Relaxed structures from a DFT study of La in place of Zr paired with a vacancy of O at the 180° domain wall on (010) in polar orthorhombic (Pca21) ZrO2

They can include metastable forms and reference structures, such as a clean host or a free molecule. Learned potentials proposed many of the starting structures, and made any amorphous part.

The defect with the wall at one place (LaO175Zr87, charge +1), relaxed in r2SCAN+rVV10:
263
Lattice="5.0826 5.2714 0 -5.0826 5.2714 0 0.0003 -0.0006 55.8337" pbc="T T T"
O -1.285 1.541 0.066
O -3.828 6.333 0.07
O 1.255 6.333 0.07
O -1.285 6.812 0.066
Zr 0.008 2.647 1.251
Zr -2.526 5.235 1.251
Zr 2.557 5.235 1.251
Zr 0.008 7.918 1.251
O 1.244 1.626 2.542
O -1.277 3.664 2.534
O -3.819 4.23 2.534
O 1.264 4.23 2.534
O -1.296 6.268 2.538
O 3.787 6.268 2.538
O 1.245 6.897 2.542
O -1.277 8.935 2.534
Zr 2.506 2.652 3.8
Zr -0.028 5.253 3.8
Zr 5.054 5.253 3.8
Zr 2.506 7.923 3.8
O -1.279 1.563 5.002
O -3.822 6.35 5.006
O 1.261 6.35 5.006
O -1.279 6.835 5.002
O 1.359 3.751 5.149
O 1.359 9.023 5.149
O -1.182 4.163 5.153
O 3.901 4.163 5.153
Zr 0.05 2.533 6.275
Zr -2.488 5.385 6.275
Zr 2.595 5.385 6.275
Zr 0.05 7.805 6.275
O 1.784 1.895 7.32
O -0.758 6.029 7.321
O 4.325 6.029 7.321
O 1.784 7.167 7.32
O -0.799 3.401 7.915
O -3.341 4.524 7.915
O 1.742 4.524 7.915
O -0.799 8.673 7.915
Zr -2.555 2.793 8.953
Zr 2.527 2.793 8.953
Zr -0.013 5.134 8.954
Zr -0.014 10.405 8.955
O -1.278 1.442 9.979
O -3.819 6.488 9.98
O 1.263 6.488 9.98
O -1.278 6.713 9.979
O 1.278 3.855 10.337
O -1.264 4.075 10.337
O 3.819 4.075 10.337
O 1.278 9.127 10.337
Zr -0.01 2.493 11.321
Zr -2.551 5.439 11.32
Zr 2.532 5.439 11.32
Zr -0.01 7.764 11.321
O 1.815 1.943 12.341
O -0.728 5.992 12.342
O 4.355 5.991 12.342
O 1.814 7.214 12.342
O -0.723 3.349 13.043
O -3.264 4.588 13.043
O 1.819 4.588 13.043
O -0.722 8.62 13.043
Zr -2.562 2.814 14.017
Zr 2.521 2.813 14.016
Zr -0.019 5.124 14.017
Zr -0.02 10.395 14.017
O -1.296 1.428 15.03
O -3.838 6.512 15.03
O 1.245 6.512 15.032
O -1.296 6.699 15.032
O 1.264 3.871 15.414
O -1.278 4.069 15.415
O 3.805 4.068 15.415
O 1.264 9.144 15.417
Zr -0.027 2.494 16.37
Zr -2.568 5.45 16.37
Zr 2.515 5.447 16.371
Zr -0.027 7.765 16.373
O 1.799 1.947 17.4
O -0.742 5.999 17.404
O 4.344 5.997 17.399
O 1.802 7.218 17.403
O -0.726 3.354 18.105
O -3.263 4.6 18.11
O 1.82 4.595 18.105
O -0.716 8.618 18.109
Zr -2.562 2.824 19.064
Zr 2.521 2.811 19.07
Zr -0.021 5.125 19.069
Zr -0.019 10.406 19.069
O -1.301 1.449 20.086
O -3.845 6.508 20.105
O 1.24 6.514 20.106
O -1.302 6.7 20.111
O 1.263 3.859 20.457
O -1.274 4.088 20.484
O 3.806 4.079 20.464
O 1.269 9.136 20.486
Zr -0.044 2.51 21.434
Zr 2.517 5.447 21.414
Zr -0.026 7.765 21.419
Zr -2.583 5.438 21.451
O 1.726 1.919 22.489
O 4.301 6.027 22.459
O -0.82 6.059 22.543
O 1.734 7.184 22.537
O 1.775 4.577 23.092
O -0.73 8.669 23.118
O -0.772 3.385 23.172
O -3.257 4.596 23.195
Zr 2.607 2.786 24.058
Zr 0.016 5.117 24.123
Zr -0.024 10.439 24.12
Zr -2.56 2.779 24.164
O -1.262 1.45 25.164
O 1.312 3.75 25.34
O 1.251 6.42 25.337
O -3.836 6.467 25.262
O -1.277 6.739 25.275
O 3.77 4.183 25.443
O 1.196 9.035 25.5
O -1.231 4.107 25.628
Zr 0.062 2.519 26.455
Zr 2.412 5.287 26.606
Zr -2.583 5.381 26.567
Zr -0.101 7.797 26.587
O 0.883 4.262 27.684
O -1.369 1.452 27.766
O 1.362 1.618 27.805
O -1.266 6.248 27.916
O -1.36 8.926 27.858
O -3.148 4.094 27.996
O 1.171 6.831 27.981
La -5.005 5.269 29.147
Zr 0.111 5.339 29.268
Zr -2.419 7.764 29.321
Zr 2.51 7.767 29.327
O -1.28 4.053 30.162
O 1.268 3.75 30.258
O 3.748 3.967 30.457
O 1.352 6.389 30.533
O -1.16 6.642 30.54
O 1.294 8.921 30.511
O -1.261 1.421 30.629
O -3.655 6.519 30.661
Zr 0.055 2.709 31.676
Zr -2.506 5.054 31.696
Zr 2.567 5.099 31.733
Zr -0.04 7.987 31.786
O 0.756 4.53 32.64
O -1.728 3.328 32.676
O -4.294 4.535 32.726
O -1.766 8.618 32.783
O -1.692 6.002 33.294
O 0.859 7.114 33.342
O 0.796 1.884 33.364
O 3.357 5.973 33.361
Zr 0.053 0.117 34.417
Zr 0.062 5.381 34.394
Zr -2.5 7.705 34.435
Zr 2.62 7.725 34.398
O 1.298 3.815 35.367
O -1.239 4.031 35.365
O 3.845 4.029 35.398
O 1.306 9.072 35.377
O 1.323 6.452 35.737
O -1.215 6.639 35.734
O -1.221 1.392 35.752
O -3.763 6.448 35.758
Zr 0.043 2.764 36.776
Zr -2.496 5.065 36.775
Zr 2.583 5.081 36.773
Zr 0.045 8.03 36.767
O -1.793 3.294 37.74
O -4.335 4.534 37.744
O 0.742 4.542 37.738
O -1.803 8.561 37.739
O 0.756 1.894 38.448
O -1.782 5.941 38.446
O 3.301 5.94 38.449
O 0.762 7.163 38.445
Zr 0.049 0.124 39.469
Zr 0.048 5.398 39.469
Zr -2.494 7.712 39.468
Zr 2.589 7.71 39.472
O 1.301 3.823 40.429
O -1.241 4.015 40.43
O 3.842 4.015 40.43
O 1.301 9.093 40.432
O -1.227 1.375 40.819
O -3.769 6.462 40.818
O 1.315 6.464 40.818
O -1.226 6.646 40.817
Zr 0.04 2.767 41.821
Zr -2.502 5.073 41.822
Zr 2.581 5.073 41.823
Zr 0.039 8.038 41.822
O -1.808 3.296 42.797
O -4.35 4.546 42.797
O 0.732 4.546 42.796
O -1.809 8.567 42.796
O 0.738 1.903 43.511
O -1.804 5.94 43.511
O 3.278 5.94 43.511
O 0.738 7.175 43.511
Zr 0.033 0.13 44.52
Zr 0.033 5.402 44.52
Zr -2.508 7.715 44.521
Zr 2.574 7.715 44.521
O 1.29 3.828 45.49
O -1.252 4.019 45.49
O 3.831 4.019 45.49
O 1.29 9.099 45.49
O -1.243 1.381 45.877
O -3.785 6.466 45.877
O 1.298 6.466 45.877
O -1.243 6.653 45.877
Zr 0.026 2.77 46.872
Zr -2.515 5.08 46.873
Zr 2.568 5.08 46.873
Zr 0.026 8.041 46.872
O -1.812 3.308 47.862
O -4.354 4.543 47.862
O 0.729 4.543 47.862
O -1.812 8.579 47.862
O 0.723 1.905 48.565
O -1.819 5.947 48.565
O 3.264 5.947 48.565
O 0.723 7.177 48.565
Zr 0.008 0.13 49.568
Zr 0.008 5.401 49.568
Zr -2.534 7.725 49.569
Zr 2.549 7.725 49.569
O 1.268 3.82 50.568
O -1.274 4.036 50.568
O 3.808 4.036 50.568
O 1.268 9.092 50.568
O -1.271 1.406 50.926
O -3.813 6.451 50.926
O 1.27 6.451 50.926
O -1.271 6.678 50.926
Zr 0.011 2.76 51.934
Zr -2.53 5.1 51.935
Zr 2.553 5.1 51.935
Zr 0.011 8.031 51.934
O -1.741 3.373 52.991
O -4.283 4.488 52.991
O 0.8 4.488 52.991
O -1.741 8.644 52.991
O 0.743 1.865 53.583
O -1.799 5.996 53.584
O 3.284 5.996 53.584
O 0.743 7.136 53.583
Zr -0.062 0.09 54.613
Zr -0.062 5.361 54.613
Zr -2.607 7.778 54.613
Zr 2.475 7.778 54.613
O 1.182 3.733 55.753
O -1.359 4.138 55.756
O 3.724 4.138 55.756
O 1.182 9.005 55.753
